Relaxed structures from a DFT study of Ru(CH3)(CO) adsorbed on Ru(0001)

They can include metastable forms and reference structures, such as a clean host or a free molecule. Learned potentials proposed many of the starting structures, and made any amorphous part.

A slab (C2H3ORu65), relaxed in rev-vdW-DF2 with the first 32 atoms held:
71
Lattice="10.8425 0 0 -5.4212 9.3898 0 0 0 25" pbc="T T F"
Ru 0 1.565 6
Ru 2.711 1.565 6
Ru 5.421 1.565 6
Ru 8.132 1.565 6
Ru -1.355 3.912 6
Ru 1.355 3.912 6
Ru 4.066 3.912 6
Ru 6.777 3.912 6
Ru -2.711 6.26 6
Ru 0 6.26 6
Ru 2.711 6.26 6
Ru 5.421 6.26 6
Ru -4.066 8.607 6
Ru -1.355 8.607 6
Ru 1.355 8.607 6
Ru 4.066 8.607 6
Ru 1.355 0.783 8.138
Ru 4.066 0.783 8.138
Ru 6.777 0.783 8.138
Ru 9.487 0.783 8.138
Ru 0 3.13 8.138
Ru 2.711 3.13 8.138
Ru 5.421 3.13 8.138
Ru 8.132 3.13 8.138
Ru -1.355 5.477 8.138
Ru 1.355 5.477 8.138
Ru 4.066 5.477 8.138
Ru 6.777 5.477 8.138
Ru -2.711 7.825 8.138
Ru 0 7.825 8.138
Ru 2.711 7.825 8.138
Ru 5.421 7.825 8.138
Ru 5.428 1.556 10.247
Ru -2.699 6.259 10.247
Ru 0.004 1.563 10.264
Ru 2.718 1.563 10.266
Ru 8.136 1.567 10.265
Ru -1.355 3.908 10.264
Ru 1.359 3.909 10.275
Ru 4.077 3.904 10.274
Ru 6.77 3.917 10.251
Ru 0.012 6.258 10.277
Ru 2.712 6.259 10.28
Ru 5.434 6.255 10.274
Ru -4.061 8.602 10.266
Ru -1.355 8.607 10.267
Ru 1.363 8.598 10.277
Ru 4.071 8.606 10.275
Ru 6.774 0.748 12.328
Ru 1.356 0.782 12.327
Ru 4.081 0.802 12.332
Ru 9.495 0.768 12.33
Ru 0.017 3.13 12.33
Ru 2.696 3.121 12.335
Ru -1.327 5.497 12.328
Ru 1.352 5.467 12.332
Ru -2.72 7.802 12.332
Ru -0.009 7.83 12.33
Ru 2.717 7.833 12.333
Ru 5.422 7.842 12.335
Ru 5.313 3.062 12.393
Ru 8.184 3.1 12.41
Ru 4.054 5.484 12.356
Ru 6.781 5.605 12.393
Ru 6.336 4.167 14.227
C 8.12 3.134 14.405
H 4.081 5.466 15.186
O 8.605 2.853 15.451
C 4.982 4.95 15.556
H 4.675 4.078 16.162
H 5.582 5.658 16.156

A slab (C2H3ORu65), relaxed in rev-vdW-DF2 with the first 32 atoms held:
71
Lattice="10.8425 0 0 -5.4212 9.3898 0 0 0 25" pbc="T T F"
Ru 0 1.565 6
Ru 2.711 1.565 6
Ru 5.421 1.565 6
Ru 8.132 1.565 6
Ru -1.355 3.912 6
Ru 1.355 3.912 6
Ru 4.066 3.912 6
Ru 6.777 3.912 6
Ru -2.711 6.26 6
Ru 0 6.26 6
Ru 2.711 6.26 6
Ru 5.421 6.26 6
Ru -4.066 8.607 6
Ru -1.355 8.607 6
Ru 1.355 8.607 6
Ru 4.066 8.607 6
Ru 1.355 0.783 8.138
Ru 4.066 0.783 8.138
Ru 6.777 0.783 8.138
Ru 9.487 0.783 8.138
Ru 0 3.13 8.138
Ru 2.711 3.13 8.138
Ru 5.421 3.13 8.138
Ru 8.132 3.13 8.138
Ru -1.355 5.477 8.138
Ru 1.355 5.477 8.138
Ru 4.066 5.477 8.138
Ru 6.777 5.477 8.138
Ru -2.711 7.825 8.138
Ru 0 7.825 8.138
Ru 2.711 7.825 8.138
Ru 5.421 7.825 8.138
Ru 8.139 1.556 10.247
Ru 0.011 6.259 10.247
Ru 0.004 1.567 10.265
Ru 2.714 1.563 10.264
Ru 5.429 1.563 10.266
Ru -1.362 3.917 10.251
Ru 1.356 3.908 10.265
Ru 4.07 3.909 10.275
Ru 6.787 3.904 10.274
Ru -2.698 6.255 10.274
Ru 2.723 6.258 10.277
Ru 5.423 6.259 10.28
Ru -4.061 8.606 10.275
Ru -1.35 8.602 10.266
Ru 1.356 8.607 10.267
Ru 4.073 8.598 10.277
Ru 9.485 0.748 12.328
Ru 1.364 0.767 12.33
Ru 4.067 0.782 12.327
Ru 6.792 0.802 12.332
Ru 2.728 3.13 12.33
Ru 5.406 3.121 12.335
Ru 1.384 5.497 12.328
Ru 4.063 5.468 12.332
Ru -2.71 7.842 12.335
Ru -0.009 7.802 12.332
Ru 2.702 7.83 12.33
Ru 5.428 7.833 12.332
Ru 0.052 3.1 12.41
Ru 8.024 3.062 12.393
Ru 6.765 5.484 12.357
Ru -1.351 5.605 12.393
Ru -1.795 4.167 14.228
C -0.009 3.136 14.404
H 6.819 5.498 15.198
O 0.474 2.858 15.452
C 7.699 4.946 15.564
H 7.361 4.071 16.148
H -2.528 5.621 16.188

A slab (C2H3ORu65), relaxed in rev-vdW-DF2 with the first 32 atoms held:
71
Lattice="10.8425 0 0 -5.4212 9.3898 0 0 0 25" pbc="T T F"
Ru 0 1.565 6
Ru 2.711 1.565 6
Ru 5.421 1.565 6
Ru 8.132 1.565 6
Ru -1.355 3.912 6
Ru 1.355 3.912 6
Ru 4.066 3.912 6
Ru 6.777 3.912 6
Ru -2.711 6.26 6
Ru 0 6.26 6
Ru 2.711 6.26 6
Ru 5.421 6.26 6
Ru -4.066 8.607 6
Ru -1.355 8.607 6
Ru 1.355 8.607 6
Ru 4.066 8.607 6
Ru 1.355 0.783 8.138
Ru 4.066 0.783 8.138
Ru 6.777 0.783 8.138
Ru 9.487 0.783 8.138
Ru 0 3.13 8.138
Ru 2.711 3.13 8.138
Ru 5.421 3.13 8.138
Ru 8.132 3.13 8.138
Ru -1.355 5.477 8.138
Ru 1.355 5.477 8.138
Ru 4.066 5.477 8.138
Ru 6.777 5.477 8.138
Ru -2.711 7.825 8.138
Ru 0 7.825 8.138
Ru 2.711 7.825 8.138
Ru 5.421 7.825 8.138
Ru 0.011 1.572 10.281
Ru 2.712 1.569 10.281
Ru 5.437 1.552 10.282
Ru 8.125 1.554 10.279
Ru -1.347 3.904 10.269
Ru 1.36 3.913 10.265
Ru 4.071 3.905 10.27
Ru 6.782 3.901 10.26
Ru -2.708 6.255 10.271
Ru -0.002 6.26 10.252
Ru 2.719 6.262 10.254
Ru 5.427 6.255 10.27
Ru -4.059 8.599 10.261
Ru -1.363 8.613 10.252
Ru 1.362 8.595 10.286
Ru 4.085 8.615 10.252
Ru 1.355 0.766 12.329
Ru 4.035 0.796 12.323
Ru 9.525 0.799 12.322
Ru -0.006 3.113 12.333
Ru 2.728 3.119 12.329
Ru 5.425 3.125 12.324
Ru 8.136 3.126 12.325
Ru -1.386 5.465 12.331
Ru 4.095 5.467 12.33
Ru 6.778 5.461 12.321
Ru -2.7 7.822 12.333
Ru 5.416 7.827 12.332
Ru -0.172 7.753 12.367
Ru 2.887 7.758 12.365
Ru 6.778 0.839 12.472
Ru 1.352 5.463 12.536
Ru 1.361 8.106 14.095
H 6.784 1.582 14.356
C 1.352 5.369 14.412
C 6.777 0.594 14.933
H 5.862 0.651 15.547
H 7.687 0.646 15.557
O 1.351 5.216 15.572

A slab (C2H3ORu65), relaxed in rev-vdW-DF2 with the first 32 atoms held:
71
Lattice="10.8425 0 0 -5.4212 9.3898 0 0 0 25" pbc="T T F"
Ru 0 1.565 6
Ru 2.711 1.565 6
Ru 5.421 1.565 6
Ru 8.132 1.565 6
Ru -1.355 3.912 6
Ru 1.355 3.912 6
Ru 4.066 3.912 6
Ru 6.777 3.912 6
Ru -2.711 6.26 6
Ru 0 6.26 6
Ru 2.711 6.26 6
Ru 5.421 6.26 6
Ru -4.066 8.607 6
Ru -1.355 8.607 6
Ru 1.355 8.607 6
Ru 4.066 8.607 6
Ru 1.355 0.783 8.138
Ru 4.066 0.783 8.138
Ru 6.777 0.783 8.138
Ru 9.487 0.783 8.138
Ru 0 3.13 8.138
Ru 2.711 3.13 8.138
Ru 5.421 3.13 8.138
Ru 8.132 3.13 8.138
Ru -1.355 5.477 8.138
Ru 1.355 5.477 8.138
Ru 4.066 5.477 8.138
Ru 6.777 5.477 8.138
Ru -2.711 7.825 8.138
Ru 0 7.825 8.138
Ru 2.711 7.825 8.138
Ru 5.421 7.825 8.138
Ru 0.007 1.558 10.275
Ru 2.716 1.559 10.265
Ru 5.428 1.558 10.274
Ru 8.138 1.555 10.28
Ru -1.351 3.918 10.277
Ru 1.359 3.912 10.266
Ru 4.071 3.913 10.266
Ru 6.78 3.915 10.273
Ru -2.704 6.244 10.252
Ru 2.718 6.25 10.273
Ru 0.013 6.263 10.251
Ru 5.422 6.26 10.25
Ru -4.054 8.602 10.264
Ru -1.356 8.603 10.261
Ru 1.366 8.61 10.278
Ru 4.067 8.607 10.278
Ru 1.349 0.796 12.33
Ru 4.077 0.797 12.33
Ru 6.774 0.778 12.334
Ru 9.5 0.78 12.331
Ru 0.012 3.121 12.331
Ru 2.713 3.124 12.328
Ru 5.404 3.118 12.334
Ru 1.331 5.476 12.334
Ru 4.093 5.476 12.336
Ru 0.031 7.838 12.327
Ru 2.711 7.81 12.331
Ru 5.399 7.838 12.328
Ru 8.131 3.107 12.354
Ru -1.25 5.415 12.391
Ru 6.674 5.409 12.395
Ru -2.706 7.888 12.414
Ru -2.711 5.76 14.234
C -2.718 7.821 14.407
H 8.157 3.182 15.233
O -2.723 8.378 15.455
C 8.161 4.222 15.592
H -1.765 4.4 16.183
H 7.258 4.399 16.206

A slab (C2H3ORu65), relaxed in rev-vdW-DF2 with the first 32 atoms held:
71
Lattice="10.8425 0 0 -5.4212 9.3898 0 0 0 25" pbc="T T F"
Ru 0 1.565 6
Ru 2.711 1.565 6
Ru 5.421 1.565 6
Ru 8.132 1.565 6
Ru -1.355 3.912 6
Ru 1.355 3.912 6
Ru 4.066 3.912 6
Ru 6.777 3.912 6
Ru -2.711 6.26 6
Ru 0 6.26 6
Ru 2.711 6.26 6
Ru 5.421 6.26 6
Ru -4.066 8.607 6
Ru -1.355 8.607 6
Ru 1.355 8.607 6
Ru 4.066 8.607 6
Ru 1.355 0.783 8.138
Ru 4.066 0.783 8.138
Ru 6.777 0.783 8.138
Ru 9.487 0.783 8.138
Ru 0 3.13 8.138
Ru 2.711 3.13 8.138
Ru 5.421 3.13 8.138
Ru 8.132 3.13 8.138
Ru -1.355 5.477 8.138
Ru 1.355 5.477 8.138
Ru 4.066 5.477 8.138
Ru 6.777 5.477 8.138
Ru -2.711 7.825 8.138
Ru 0 7.825 8.138
Ru 2.711 7.825 8.138
Ru 5.421 7.825 8.138
Ru -1.351 3.904 10.242
Ru 6.781 3.903 10.249
Ru 0.003 1.563 10.269
Ru 2.716 1.561 10.267
Ru 5.422 1.567 10.268
Ru 8.135 1.555 10.281
Ru 1.354 3.915 10.272
Ru 4.074 3.913 10.265
Ru -0.01 6.25 10.286
Ru -2.701 6.251 10.254
Ru 2.711 6.263 10.27
Ru 5.43 6.253 10.267
Ru -4.06 8.614 10.27
Ru -1.339 8.612 10.26
Ru 1.369 8.61 10.279
Ru 4.068 8.601 10.284
Ru 1.35 0.808 12.332
Ru 4.051 0.793 12.328
Ru 6.77 0.803 12.328
Ru 9.491 0.791 12.333
Ru 2.717 3.136 12.322
Ru 8.14 3.113 12.325
Ru -0.008 3.154 12.329
Ru 5.441 3.156 12.33
Ru 1.38 5.456 12.333
Ru 4.053 5.473 12.331
Ru 2.725 7.824 12.332
Ru -1.339 5.447 12.427
Ru 6.692 5.431 12.365
Ru 0.047 7.848 12.371
Ru 5.442 7.812 12.366
Ru -2.741 7.963 12.369
C -1.242 6.75 14.001
Ru -3.196 6.538 14.286
O -0.351 7.364 14.593
H 5.281 7.02 15.543
C 6.341 6.923 15.812
H -4.146 7.846 16.301
H 6.484 6.047 16.475
